Relaxed structures: amorphous SiO2/HfO2 with an oxide layer of 75% Ag and 25% Eu

Each slab has the added oxide between SiO2 below and HfO2 above. Learned potentials melted, quenched and relaxed it. DFT then relaxed only its middle, for up to 12 steps.

A slab (Ag6Eu2Hf24O102Si24), relaxed in r2SCAN:
158
Lattice="10.5 0 0 0 10.5 0 0 0 29" pbc="T T F"
O 7.322 1.73 5.442
O 6.641 9.567 5.522
O 9.236 10.458 5.551
O 7.495 7.1 5.708
O 0.609 8.67 5.667
O 7.77 4.581 5.76
O 1.306 0.767 5.91
Si 7.697 0.242 5.994
O 10.034 6.24 5.973
O 4.83 7.526 6.109
O 2.22 6.694 6.167
Si 0.179 10.134 6.205
Si 7.357 3.101 6.348
Si 8.454 5.959 6.35
Si 6.352 8.117 6.254
O 3.028 2.708 6.381
O 4.219 4.967 6.47
Si 0.727 7.261 6.467
Si 3.73 6.478 6.734
O 5.844 3.1 6.966
Si 1.938 1.7 7.082
Si 4.263 3.494 7.137
O 8.655 2.882 7.277
O 7.672 0.173 7.628
O 6.643 8.289 7.837
O 0.143 10.117 7.835
O 0.671 2.4 7.883
O 8.443 6.073 7.983
O 0.541 7.594 8.068
O 2.887 0.908 8.169
O 3.634 6.554 8.332
Si 9.725 2.888 8.464
Si 7.491 9.409 8.637
O 3.903 3.24 8.729
Si 0.024 8.908 8.916
O 8.908 8.785 9.037
O 10.012 4.357 9.099
Si 3.463 1.823 9.352
Si 8.765 5.369 9.411
O 8.995 2.061 9.68
Ag 1.771 4.598 9.915
Si 3.951 6.946 9.941
O 4.772 1.209 9.997
O 6.71 9.752 9.993
O 7.722 4.295 10.089
O 4.369 8.536 10.171
O 2.305 2.201 10.424
O 0.545 9.131 10.42
O 9.252 6.415 10.5
O 2.567 6.54 10.597
O 5.159 6.115 10.735
Si 8.127 2.874 10.831
Si 5.591 9.218 11.052
O 6.736 2.252 11.393
Si 5.312 1.499 11.513
Si 10.278 9.358 11.877
O 10.008 0.462 12.015
Si 2.541 1.839 12.017
O 8.925 8.449 11.984
O 9.154 2.95 12.094
Si 8.847 6.8 12.052
O 6.126 8.112 12.063
O 5.398 10.494 12.063
O 2.519 0.278 12.241
Ag 1.288 6.297 12.152
Si 5.867 6.524 12.186
O 4.112 2.351 12.274
O 7.43 6.053 12.317
O 1.237 2.525 12.708
Si 10.194 1.896 12.798
O 9.923 6.233 13.103
O 0.678 8.817 13.113
O 5.084 6.027 13.519
O 3.921 8.351 13.607
Hf 2.43 9.51 13.787
Ag 5.44 4.021 14.182
O 9.953 1.689 14.366
Ag 9.149 10.277 14.937
O 5.684 2.123 15.156
Eu 0.105 6.881 15.21
Hf 3.937 7.069 15.158
O 2.465 0.292 15.269
O 2.525 5.675 15.361
Ag 7.747 2.628 15.498
O 2.165 8.283 15.532
O 8.972 8.347 15.729
O 9.241 5.226 15.829
O 3.187 2.776 15.883
Ag 7.073 5.448 16.069
Eu 1.084 1.979 16.157
Si 4.611 2.11 16.381
O 4.897 5.853 16.576
O 4.479 8.294 16.748
O 9.457 2.625 16.912
Hf 3.017 9.685 16.933
Hf 3.086 4.659 17.001
O 4.668 0.621 17.128
O 1.168 4.023 17.21
O 4.905 3.332 17.452
O 10.305 6.897 17.497
O 10.04 10.292 17.462
Hf 9.675 4.627 17.675
Hf 8.777 8.425 17.696
O 2.034 0.803 17.847
O 7.154 7.296 17.984
O 7.499 10.033 18.044
Hf 8.742 1.242 18.119
O 7.794 4.245 18.326
O 2.714 6.112 18.345
Hf 5.259 7.068 18.381
O 2.007 8.787 18.466
Hf 5.783 0.187 19.026
O 7.15 1.764 19.108
Hf 6.108 3.551 19.097
Hf 1.062 6.945 19.085
Hf 0.823 10.361 19.084
O 5.107 5.311 19.41
O 4.907 8.856 19.372
O 10.082 1.504 19.492
O 10.306 5.377 19.479
O 10.079 8.667 19.474
O 4.779 1.807 19.585
O 6.114 0.02 21.147
O 6.112 3.523 21.147
O 6.113 7.019 21.145
O 0.865 0.02 21.158
O 0.863 3.518 21.154
O 0.865 7.023 21.153
O 3.586 0.023 21.34
O 8.839 0.02 21.347
O 3.582 3.521 21.339
O 8.837 3.522 21.347
O 3.587 7.021 21.347
O 8.835 7.024 21.342
Hf 4.702 1.772 21.627
Hf 9.954 1.772 21.639
Hf 4.7 5.27 21.629
Hf 9.95 5.274 21.632
Hf 4.703 8.773 21.627
Hf 9.955 8.771 21.638
Hf 2.121 0.02 22.738
Hf 7.366 0.019 22.733
Hf 2.116 3.519 22.737
Hf 7.363 3.521 22.733
Hf 2.116 7.02 22.738
Hf 7.363 7.02 22.732
O 0.822 1.772 23.115
O 6.07 1.773 23.1
O 0.819 5.275 23.105
O 6.066 5.271 23.104
O 0.824 8.77 23.113
O 6.071 8.772 23.101
O 3.266 1.771 23.156
O 8.511 1.771 23.16
O 3.261 5.267 23.157
O 8.509 5.273 23.157
O 3.267 8.774 23.156
O 8.512 8.769 23.16

A slab (Ag6Eu2Hf24O102Si24), relaxed in r2SCAN:
158
Lattice="10.5 0 0 0 10.5 0 0 0 29" pbc="T T F"
O 2.688 8.373 5.287
O 5.634 8.903 5.327
O 8.114 7.74 5.385
O 8.917 5.226 5.62
O 0.233 7.231 5.609
O 9.83 2.774 5.832
O 7.098 3.295 6.036
O 2.514 5.866 5.957
Si 9.237 6.753 6.047
Si 4.132 8.754 5.989
O 1.936 1.716 6.108
Si 1.753 7.309 6.135
Si 7.04 8.724 6.131
O 4.581 2.198 6.297
Si 8.638 3.799 6.333
O 4.945 4.82 6.278
O 7.721 10.191 6.35
O 3.812 10.216 6.597
O 10.269 0.332 6.704
Si 0.407 1.832 6.659
Si 5.612 3.394 6.701
Si 3.354 1.25 6.809
Si 3.883 5.871 6.852
O 4.424 7.41 6.877
Si 8.854 0.055 7.463
O 9.16 6.843 7.67
O 6.888 8.104 7.653
O 1.863 7.658 7.754
O 8.757 3.938 7.96
O 0.353 2.418 8.197
O 8.46 1.379 8.313
O 5.71 3.415 8.305
O 3.043 1.366 8.377
O 3.432 5.638 8.407
Si 8.254 7.881 8.525
O 9.001 9.326 8.507
Si 9.342 2.672 8.791
Si 2.546 6.866 9.032
O 3.311 8.074 9.791
Si 3.187 1.926 9.891
Si 5.532 3.747 9.867
O 7.895 7.221 9.957
O 3.975 3.363 10.101
O 1.572 6.155 10.147
O 6.004 5.262 10.299
O 9.341 2.784 10.362
O 1.73 2.305 10.496
O 6.374 2.664 10.735
O 3.866 0.793 10.82
Si 6.678 6.638 10.905
O 5.586 7.829 11.004
Si 4.013 8.034 11.248
Si 1.962 5.934 11.722
O 3.43 6.641 11.935
Si 9.284 2.869 11.979
Si 1.704 2.744 12.055
O 1.947 4.383 12.207
O 3.677 9.303 12.196
Si 6.457 2.188 12.285
O 8.973 4.364 12.383
O 7.272 6.489 12.407
Ag 9.39 6.727 12.4
Si 3.892 0.535 12.506
O 8.057 1.895 12.542
O 0.217 2.367 12.586
O 5.59 0.834 12.662
O 0.959 6.834 12.657
O 2.892 1.931 12.797
O 5.944 3.378 13.252
Ag 2.125 8.581 13.881
Ag 4.257 4.635 13.971
Eu 7.458 4.808 13.981
O 3.666 0.153 14.182
Ag 6.563 10.097 14.28
Ag 0.776 6.052 14.692
O 3.248 6.324 14.88
Ag 9.063 7.786 14.921
O 9.188 4.171 15.224
O 7.53 8.917 15.827
O 6.33 5.063 15.876
Hf 3.493 0.406 16.101
Hf 3.679 7.494 16.299
O 2.164 8.947 16.331
O 1.892 1.534 16.415
O 4.794 9.217 16.371
Si 9.74 4.291 16.682
O 0.587 5.254 16.715
O 5.155 1.419 16.802
O 5.268 6.98 17.453
Hf 6.485 8.808 17.47
O 10.092 2.981 17.612
Hf 6.624 5.263 17.704
O 8.702 4.996 17.77
Si 6.205 1.681 18.034
O 2.654 6.992 18.014
O 7.069 3.07 18.051
O 2.782 0.08 18.188
O 7.199 0.314 18.164
O 7.535 7.185 18.193
Hf 1.222 1.754 18.262
Hf 1.491 8.875 18.274
O 2.232 3.593 18.355
O 0.064 10.266 18.442
Hf 1.307 5.478 18.613
O 0.19 7.368 18.736
O 5.052 4.813 18.999
O 5.079 1.768 19.307
O 5.237 9.102 19.25
Hf 8.889 3.473 19.483
Hf 8.893 0.228 19.629
Hf 8.926 6.839 19.595
Eu 4.329 6.979 19.593
O 10.2 1.869 19.746
Hf 3.743 3.495 19.677
Hf 3.976 0.026 19.75
O 10.299 5.037 19.78
O 2.59 1.74 20.123
O 7.723 5.226 20.132
O 8.289 8.807 20.082
O 2.576 8.857 20.068
O 7.775 1.817 20.203
O 2.691 5.298 20.16
O 3.765 0.029 21.767
O 9.014 0.031 21.765
O 3.76 3.539 21.764
O 9.011 3.531 21.766
O 3.766 7.031 21.764
O 9.015 7.034 21.763
O 1.238 0.033 21.961
O 6.488 0.031 21.957
O 1.235 3.532 21.961
O 6.485 3.533 21.96
O 1.241 7.034 21.955
O 6.49 7.034 21.963
Hf 7.602 1.783 22.25
Hf 2.353 5.284 22.248
Hf 7.602 5.283 22.249
Hf 2.357 8.784 22.25
Hf 2.351 1.783 22.25
Hf 7.606 8.783 22.251
Hf 5.022 0.031 23.348
Hf 10.269 0.03 23.349
Hf 5.014 3.533 23.347
Hf 10.265 3.531 23.35
Hf 5.019 7.032 23.349
Hf 10.272 7.032 23.345
O 3.725 1.788 23.719
O 8.974 1.783 23.723
O 3.722 5.286 23.724
O 8.975 5.286 23.72
O 3.73 8.782 23.724
O 8.981 8.784 23.723
O 0.915 1.781 23.777
O 6.165 1.781 23.773
O 0.915 5.283 23.771
O 6.164 5.281 23.774
O 0.921 8.781 23.773
O 6.171 8.784 23.775

A slab (Ag6Eu2Hf24O102Si24), relaxed in r2SCAN:
158
Lattice="10.5 0 0 0 10.5 0 0 0 29" pbc="T T F"
O 8.064 9.692 5.32
O 6.904 7.275 5.561
O 8.141 2.042 5.761
O 1.685 6.778 5.831
O 9.667 7.594 5.836
O 1.143 9.414 5.825
O 4.306 6.373 5.958
Si 8.178 8.204 6.025
O 1.596 1.596 6.139
O 2.412 4.269 6.199
Si 8.206 0.493 6.315
Si 0.683 7.931 6.359
O 10.346 3.455 6.514
Si 2.838 5.842 6.485
Si 5.647 7.048 6.614
Si 0.858 0.258 6.707
O 9.749 0.4 6.829
Si 1.409 3.101 6.772
Si 8.802 3.103 6.838
O 8.108 4.556 7.013
O 5.395 8.51 7.343
O 6.993 0.261 7.41
O 7.948 8.412 7.646
O 6.148 6.028 7.762
O 0.767 7.976 7.989
O 2.857 6.079 8.079
Si 6.639 9.309 8.078
O 8.52 2.298 8.235
O 1.36 10.481 8.23
Si 7.375 5.182 8.33
O 1.627 2.932 8.359
Si 0.899 9.18 9.08
O 6.852 3.969 9.264
O 8.35 6.048 9.292
Si 7.533 2.447 9.511
O 6.383 9.241 9.645
O 9.966 9.963 9.613
Si 2.876 5.745 9.706
Si 1.901 2.76 9.909
O 6.231 1.588 9.987
O 2.357 4.287 10.239
O 4.375 6.056 10.22
O 0.528 2.07 10.423
O 1.802 9.241 10.411
O 3.066 1.779 10.467
Si 9.978 0.823 10.579
O 8.571 1.662 10.602
O 1.953 6.722 10.599
Si 8.583 6.356 10.872
O 10.081 6.83 11.109
Si 6.606 8.796 11.19
O 7.763 7.68 11.324
Si 6.347 1.251 11.597
O 8.328 4.978 11.73
Si 4.772 6.412 11.772
O 5.319 7.984 11.775
Si 0.988 6.766 11.901
Si 1.359 9.722 11.912
O 6.983 10.239 11.903
O 10.471 0.083 11.971
Si 3.351 1.488 12.049
O 5.872 5.264 12.113
O 4.876 0.963 12.213
O 6.835 2.686 12.266
O 2.511 0.149 12.548
Si 7.078 4.303 12.587
O 1.133 8.28 12.667
O 3.113 2.769 12.938
O 3.616 6.249 12.854
O 0.937 5.685 13.066
Eu 2.669 4.557 14.062
O 7.312 4.404 14.163
Ag 9.434 5.654 14.276
Ag 10.161 8.421 14.28
Ag 4.729 10.27 14.431
O 0.997 3.164 14.818
Ag 5.212 6.521 14.769
Ag 2.584 1.638 15.365
Ag 6.837 8.606 15.65
O 4.332 4.585 15.718
O 4.669 8.49 15.666
O 4.758 1.586 15.854
Eu 6.438 3.169 15.879
O 8.923 8.629 15.866
O 9.191 2.027 15.99
Si 10.4 3.136 15.984
O 9.755 4.597 16.261
O 0.704 2.684 17.365
O 7.165 4.583 17.442
O 2.955 6.727 17.445
O 0.318 10.236 17.548
O 3.009 10.209 17.472
O 0.231 6.738 17.641
Hf 4.16 8.437 17.644
Hf 4.292 5.109 17.688
O 5.447 6.775 17.659
Hf 9.678 8.503 17.713
O 5.509 10.065 17.691
Hf 4.374 1.256 17.823
Hf 9.364 1.333 17.932
O 5.092 3.187 17.86
O 7.284 1.567 18.01
Hf 9.213 5.202 18.162
O 8.282 7.116 18.241
O 8.529 9.961 18.61
O 8.996 3.162 18.695
O 2.656 4.673 18.829
Hf 1.637 6.702 19.049
O 2.734 1.629 19.067
Hf 6.886 3.369 19.123
Hf 1.651 10.206 19.07
Hf 1.412 3.141 19.207
Hf 6.668 6.586 19.249
Hf 6.701 10.306 19.219
O 2.793 8.453 19.266
O 0.2 1.362 19.64
O 0.264 5 19.593
O 5.376 4.996 19.616
O 0.294 8.471 19.579
O 5.74 8.465 19.638
O 5.493 1.405 19.692
O 7.94 5.071 19.773
O 1.417 3.217 21.286
O 6.672 3.213 21.294
O 1.421 6.712 21.286
O 6.672 6.707 21.291
O 1.417 10.21 21.285
O 6.666 10.216 21.293
O 4.142 3.213 21.479
O 9.393 3.217 21.49
O 4.145 6.713 21.487
O 9.393 6.716 21.482
O 4.141 10.216 21.488
O 9.387 10.213 21.477
Hf 0.003 1.463 21.766
Hf 5.257 1.465 21.777
Hf 0.008 4.967 21.771
Hf 5.259 4.962 21.774
Hf 0.006 8.467 21.767
Hf 5.255 8.464 21.774
Hf 2.669 3.212 22.87
Hf 7.921 3.214 22.88
Hf 2.669 6.712 22.873
Hf 7.922 6.713 22.875
Hf 2.666 10.213 22.872
Hf 7.92 10.212 22.874
O 1.37 1.463 23.238
O 1.371 4.968 23.248
O 1.374 8.465 23.242
O 6.626 8.463 23.244
O 3.811 1.467 23.298
O 6.623 1.467 23.253
O 9.065 1.459 23.294
O 3.813 4.959 23.293
O 6.624 4.963 23.252
O 9.067 4.968 23.299
O 3.815 8.462 23.298
O 9.068 8.466 23.295

A slab (Ag6Eu2Hf24O102Si24), relaxed in r2SCAN:
158
Lattice="10.5 0 0 0 10.5 0 0 0 29" pbc="T T F"
O 3.106 8.949 5.332
O 0.48 10.253 5.361
O 5.95 8.423 5.483
O 4.925 0.256 5.813
O 8.492 9.428 5.92
Si 4.584 9.181 6.01
O 8.967 1.576 6.061
Si 1.683 9.349 6.055
Si 9.61 0.079 6.239
O 7.892 6.78 6.158
Si 7.364 8.308 6.327
O 0.907 7.991 6.449
O 6.48 2.259 6.576
O 8.209 4.13 6.752
O 10.202 5.732 6.871
Si 5.309 1.259 7.017
Si 8.014 2.541 6.984
Si 8.597 5.654 7.102
O 3.987 2.076 7.385
O 2.145 10.183 7.367
Si 0.682 6.831 7.527
O 4.511 8.769 7.604
O 10.131 0.107 7.797
O 2.105 6.207 7.898
O 7.072 8.589 7.911
O 5.833 0.377 8.279
O 1.533 2.036 8.345
Si 1.116 0.447 8.36
Si 5.747 9.278 8.549
O 8.243 2.182 8.555
Si 3.064 2.583 8.583
O 3.358 4.165 8.651
O 8.265 6.064 8.652
O 0.012 7.313 8.931
Si 2.675 5.5 9.218
Si 9.477 6.082 9.691
O 9.558 4.399 9.823
O 1.181 0.034 9.921
O 3.767 1.91 9.866
Si 8.844 2.912 9.974
O 3.765 6.456 9.975
O 5.607 8.878 10.053
O 1.587 5.062 10.387
O 10.081 2.025 10.62
O 7.546 3.009 11.014
O 9.068 6.651 11.142
Si 0.76 1.019 11.159
Si 3.781 1.56 11.418
Si 3.96 6.643 11.586
Si 5.325 9.3 11.559
O 4.391 0.09 11.696
O 2.182 1.574 11.794
Si 1.665 5.15 12.049
O 4.941 2.498 12.144
O 4.436 8.093 12.135
O 4.892 5.525 12.229
O 2.451 6.588 12.221
O 0.088 0.168 12.325
O 6.775 9.348 12.262
Si 6.634 2.669 12.355
Si 9.694 6.681 12.65
O 0.206 5.408 12.719
O 2.456 4.038 12.837
O 10.498 8.076 12.773
O 7.275 1.28 12.887
Ag 6.764 6.113 12.977
Si 10.328 9.549 13.43
Si 7.333 10.29 13.485
O 6.594 3.739 13.551
O 8.622 6.586 13.843
O 8.803 9.781 13.93
Eu 4.258 4.228 14.111
Ag 2.415 7.915 14.194
O 0.959 9.574 14.588
O 6.228 10.031 14.636
Ag 5.501 7.938 14.673
O 3.896 6.438 14.994
O 3.651 0.516 15.65
Ag 7.448 3.706 15.697
O 7.797 1.303 15.808
O 0.28 1.51 15.786
O 2.907 3.738 15.872
Ag 8.923 6.062 15.857
Hf 1.84 0.103 16.132
Hf 5.613 0.782 16.112
O 5.239 2.712 16.134
Si 9.264 1.426 16.497
Eu 0.845 4.068 16.503
Hf 3.597 7.165 16.867
O 2.165 8.787 17.039
O 5.033 8.693 17.064
O 9.293 2.93 17.205
O 2.008 5.95 17.332
O 4.777 5.56 17.48
O 9.388 0.2 17.563
Hf 4.004 3.639 17.602
O 9.5 5.357 17.698
O 5.777 0.515 18.073
O 1.944 0.567 18.106
O 1.99 3.536 18.353
O 5.834 3.601 18.63
Hf 5.508 9.036 18.941
O 3.548 7.516 18.991
Hf 9.151 3.908 19.104
O 6.547 7.369 19.072
Hf 2.073 9.073 19.07
O 3.899 2.193 19.263
Ag 9.036 7.232 19.348
Hf 5.721 5.585 19.353
Hf 1.957 5.859 19.355
O 0.9 7.541 19.406
Hf 9.13 0.593 19.472
O 7.87 2.215 19.457
O 10.422 2.253 19.533
Hf 5.889 1.822 19.582
Hf 1.898 1.861 19.567
O 3.817 4.958 19.922
O 3.868 9.886 19.916
O 7.293 10.099 19.906
O 0.325 4.814 19.971
O 7.536 4.87 19.958
O 0.453 10.164 19.966
O 2.13 0.895 21.547
O 9.131 0.896 21.55
O 5.631 0.895 21.55
O 2.132 6.147 21.556
O 5.631 6.143 21.553
O 9.134 6.147 21.553
O 2.134 3.619 21.745
O 5.633 3.616 21.747
O 2.134 8.868 21.748
O 5.634 8.866 21.744
O 9.133 8.868 21.747
O 9.134 3.62 21.75
Hf 0.384 4.734 22.038
Hf 3.884 4.733 22.035
Hf 7.384 4.731 22.035
Hf 0.382 9.982 22.031
Hf 3.885 9.98 22.03
Hf 7.385 9.982 22.033
Hf 2.133 2.144 23.133
Hf 5.633 2.144 23.136
Hf 9.133 2.144 23.136
Hf 2.132 7.397 23.14
Hf 5.633 7.395 23.137
Hf 9.133 7.396 23.137
O 0.383 0.849 23.503
O 3.883 0.849 23.501
O 7.384 0.848 23.507
O 0.382 6.101 23.511
O 3.885 6.099 23.509
O 7.383 6.1 23.506
O 0.386 3.29 23.56
O 3.883 3.29 23.56
O 7.382 3.29 23.562
O 0.382 8.543 23.56
O 3.884 8.541 23.561
O 7.381 8.541 23.561

A slab (Ag6Eu2Hf24O102Si24), relaxed in r2SCAN:
158
Lattice="10.5 0 0 0 10.5 0 0 0 29" pbc="T T F"
O 5.563 3.87 5.354
O 8.309 4.967 5.368
O 2.836 3.386 5.588
O 0.028 6.51 5.628
O 0.514 9.245 5.744
O 0.252 3.848 5.851
O 1.137 1.319 6.046
Si 7.028 4.199 6.056
Si 9.777 5.136 6.09
O 6.629 0.207 6.248
Si 4.324 3.213 6.23
O 9.182 0.542 6.267
O 7.637 2.713 6.264
Si 1.472 2.885 6.325
O 4.456 1.588 6.359
O 4.326 9.26 6.407
Si 0.607 7.782 6.458
Si 0.201 0.11 6.579
Si 5.103 0.162 6.8
Si 7.81 1.194 6.764
O 2.194 7.564 6.776
Si 3.623 8.075 7.347
O 6.644 5.121 7.351
O 4.559 6.758 7.56
O 4.365 4.037 7.653
O 9.522 5.233 7.677
O 10.154 7.907 7.781
O 1.792 2.909 7.916
Si 5.218 5.362 8.119
O 0.399 10.289 8.2
O 5.194 0.178 8.408
O 7.838 1.337 8.366
O 3.38 8.829 8.772
Si 10.381 8.952 9.013
Si 9.469 4.99 9.229
O 10.268 2.062 9.386
Si 1.063 3.059 9.367
O 0.5 4.561 9.441
Si 8.642 2.18 9.523
O 8.388 3.814 9.534
Si 4.535 9.686 9.519
O 5.431 5.402 9.694
O 0.904 8.017 9.936
O 5.622 8.602 10.064
O 9.212 9.345 10.075
O 9.381 6.277 10.21
O 1.897 3.097 10.756
O 3.919 10.489 10.77
O 8.139 1.636 10.935
Si 0.225 6.922 10.939
Si 5.049 5.246 11.253
O 3.51 4.961 11.446
Si 6.003 8.154 11.581
Si 8.877 8.928 11.642
O 1.112 5.785 11.659
O 7.595 7.965 11.693
O 5.924 3.951 11.805
Si 2.06 4.371 11.829
O 5.415 6.676 11.952
O 10.107 7.918 12.127
Si 4.361 0.029 12.344
Si 8.446 1.357 12.507
Ag 7.754 4.974 12.493
O 5.561 9.414 12.514
O 4.761 1.569 12.63
O 8.598 10.214 12.565
O 9.783 1.952 13.136
Si 5.713 2.813 13.072
O 7.178 2.073 13.286
O 1.892 3.9 13.322
O 3.2 10.024 13.318
O 9.449 5.408 13.527
O 2.178 7.558 13.688
Hf 0.408 6.647 14.083
Ag 0.738 0.634 14.197
O 5.108 3.71 14.23
Si 2.857 8.825 14.422
Eu 9.968 3.577 14.736
O 10.195 7.925 15.287
O 4.131 8.37 15.308
O 0.891 5.28 15.369
O 1.789 9.616 15.373
Eu 2.894 4.123 15.468
Ag 6.272 5 15.562
O 1.099 2.522 15.885
Ag 4.639 0.344 16.306
O 3.968 2.372 16.376
O 8.557 3.543 16.514
Ag 7.826 7.953 16.89
Hf 0.646 8.709 16.877
O 3.325 5.896 16.998
Ag 9.383 5.505 17.052
O 6.206 6.53 17.192
Hf 4.457 7.611 17.2
O 9.374 9.357 17.447
O 5.675 9.303 17.505
Hf 1.204 2.148 17.784
O 6.058 3.977 17.784
O 2.647 8.553 17.829
O 0.94 0.135 17.89
O 0.245 7.032 17.914
O 2.381 3.776 18.048
O 7.847 0.807 18.189
Hf 7.738 2.806 18.197
Hf 4.354 2.783 18.261
O 9.943 2.123 18.721
O 2.906 1.372 18.785
Hf 9.523 0.059 19.011
O 5.789 1.7 18.999
Hf 2.785 5.507 19.012
Hf 6.269 5.573 19.131
Hf 6.23 10.276 19.148
O 4.511 6.735 19.151
Hf 2.517 9.969 19.238
O 8.073 6.543 19.284
O 4.306 4.257 19.717
O 0.859 5.342 19.71
Hf 9.951 6.806 19.716
O 7.715 3.996 19.755
O 0.654 9.078 19.801
O 7.947 9.402 19.804
O 4.382 9.553 19.788
O 2.598 0.174 21.37
O 6.103 0.171 21.369
O 9.601 0.175 21.37
O 2.607 5.424 21.383
O 6.106 5.423 21.383
O 9.609 5.428 21.389
O 2.602 2.897 21.575
O 6.105 2.896 21.572
O 9.604 2.9 21.578
O 2.607 8.144 21.567
O 6.105 8.142 21.568
O 9.606 8.147 21.576
Hf 4.356 9.26 21.849
Hf 0.855 4.015 21.871
Hf 4.354 4.012 21.863
Hf 7.854 4.014 21.869
Hf 0.857 9.262 21.852
Hf 7.854 9.26 21.854
Hf 2.601 1.422 22.958
Hf 6.103 1.422 22.956
Hf 9.602 1.422 22.959
Hf 2.608 6.678 22.965
Hf 6.106 6.676 22.966
Hf 9.608 6.679 22.972
O 0.85 0.127 23.327
O 4.353 0.129 23.321
O 7.851 0.128 23.326
O 0.863 5.381 23.346
O 4.358 5.381 23.338
O 7.856 5.381 23.343
O 0.852 2.569 23.392
O 4.353 2.57 23.387
O 7.851 2.569 23.391
O 0.86 7.825 23.385
O 4.356 7.826 23.386
O 7.854 7.824 23.387

A slab (Ag6Eu2Hf24O102Si24), relaxed in r2SCAN:
158
Lattice="10.5 0 0 0 10.5 0 0 0 29" pbc="T T F"
O 8.124 0.929 5.473
O 7.974 6.078 5.617
O 0.269 1.223 5.745
O 9.106 3.44 5.674
O 7.489 8.835 5.691
O 5.513 0.102 5.787
Si 9.298 1.867 6.112
Si 7.098 10.354 6.135
O 2.879 0.58 6.286
O 4.642 2.486 6.378
Si 8.251 4.642 6.396
O 5.643 7.14 6.411
Si 7.268 7.373 6.371
O 6.774 4.021 6.596
O 4.247 4.987 6.633
O 1.047 9.253 6.55
Si 1.318 0.357 6.666
Si 4.408 0.924 6.67
O 2.831 7.26 6.73
Si 5.257 3.793 7.065
Si 4.265 6.544 7.053
Si 1.547 7.996 7.456
O 7.22 0.104 7.747
O 9.171 1.807 7.732
O 0.276 7.023 7.739
O 9.016 5.047 7.785
O 8.074 7.434 7.804
O 1.049 0.831 8.203
O 4.71 0.629 8.26
Si 9.333 6.546 8.359
O 5.75 8.758 8.564
O 5.366 3.629 8.677
O 4.401 6.579 8.675
Si 6.03 10.327 8.801
Si 10.263 1.562 8.884
O 2.059 8.61 8.864
O 2.837 3.448 9.237
O 0.264 2.904 9.646
Si 5.245 7.59 9.586
Si 4.323 3.695 9.874
O 9.605 0.541 9.971
O 9.27 6.507 9.97
O 6.347 0.11 10.348
Si 1.683 3.149 10.401
O 6.322 6.722 10.423
Si 2.534 8.298 10.35
O 4.155 8.234 10.624
O 1.911 6.864 10.684
O 4.864 2.493 10.828
O 4.411 5.02 10.829
O 10.046 8.643 11.096
O 2.088 1.763 11.155
O 2.168 9.541 11.293
Si 9.686 10.187 11.335
O 1.633 4.359 11.476
Si 9.455 7.151 11.46
Si 5.729 5.693 11.583
Si 6.685 0.099 11.927
O 6.603 4.308 11.901
Si 1.583 5.925 11.983
Si 1.874 0.436 12.058
Si 5.712 2.938 12.126
O 8.259 10.199 12.112
O 0.244 0.392 12.348
O 0.004 6.23 12.281
O 8.19 7.34 12.444
O 6.699 1.668 12.469
O 5.903 9.508 12.819
O 5.444 6.547 12.894
O 2.503 6.437 13.187
O 4.638 3.199 13.263
O 2.701 0.363 13.411
Eu 3.933 8.052 13.625
Ag 8.623 1.909 13.913
Hf 7.366 8.367 13.962
Si 4.39 2.941 14.835
O 7.629 10.268 14.811
Ag 7.145 5.373 15.057
O 4.909 1.436 15.205
O 2.828 3.098 15.193
O 5.952 7.629 15.168
O 8.903 8.083 15.233
Eu 1.86 1.107 15.297
O 10.086 1.234 15.406
O 5.287 4.049 15.592
O 0.995 9.424 15.612
O 3.396 8.366 15.834
Hf 9.54 9.884 16.058
Hf 6.454 0.638 16.214
Ag 9.691 6.341 16.16
Ag 2.266 5.009 16.359
Ag 8.909 3.267 16.456
Hf 4.923 7.745 16.938
O 6.861 2.413 17.095
O 0.168 4.781 17.203
O 5.679 9.608 17.198
O 2.878 0.41 17.278
O 4.286 5.711 17.344
Hf 2.003 9.178 17.365
O 8.037 10.424 17.364
O 7.188 5.279 17.462
Hf 5.587 4.02 17.587
O 0.116 9.864 17.82
O 4.439 2.661 18.419
O 3.116 7.828 18.361
O 9.672 2.416 18.627
O 8.265 7.853 18.706
O 5.728 7.549 18.86
Hf 7.093 9.459 18.921
Hf 0.274 4.05 19.028
Hf 3.429 1.191 19.19
O 1.652 2.307 19.176
Hf 7.395 6.212 19.196
Hf 0.097 0.772 19.268
Ag 7.346 2.11 19.333
Hf 3.699 6.175 19.27
O 5.469 5.042 19.618
O 2.033 5.1 19.615
O 9.02 4.97 19.694
O 1.935 10.24 19.655
O 5.381 10.428 19.695
O 8.819 10.355 19.787
O 0.183 1.081 21.328
O 3.683 1.088 21.325
O 7.184 1.088 21.327
O 0.187 6.331 21.332
O 3.684 6.339 21.33
O 7.183 6.34 21.332
O 0.186 3.805 21.523
O 3.684 3.813 21.526
O 7.188 3.814 21.52
O 0.184 9.055 21.514
O 3.685 9.062 21.527
O 7.183 9.062 21.526
Hf 1.934 4.926 21.815
Hf 5.436 4.931 21.811
Hf 8.938 4.928 21.814
Hf 1.933 10.175 21.807
Hf 5.434 10.178 21.812
Hf 8.935 10.177 21.808
Hf 0.184 2.337 22.913
Hf 3.683 2.34 22.911
Hf 7.184 2.344 22.91
Hf 0.184 7.592 22.912
Hf 3.683 7.59 22.916
Hf 7.184 7.593 22.917
O 1.933 1.045 23.279
O 5.431 1.05 23.282
O 8.933 1.047 23.28
O 1.932 3.487 23.343
O 5.437 3.49 23.335
O 8.934 3.489 23.34
O 1.937 6.298 23.286
O 5.432 6.299 23.285
O 8.934 6.299 23.285
O 1.929 8.74 23.338
O 5.434 8.741 23.344
O 8.938 8.742 23.336
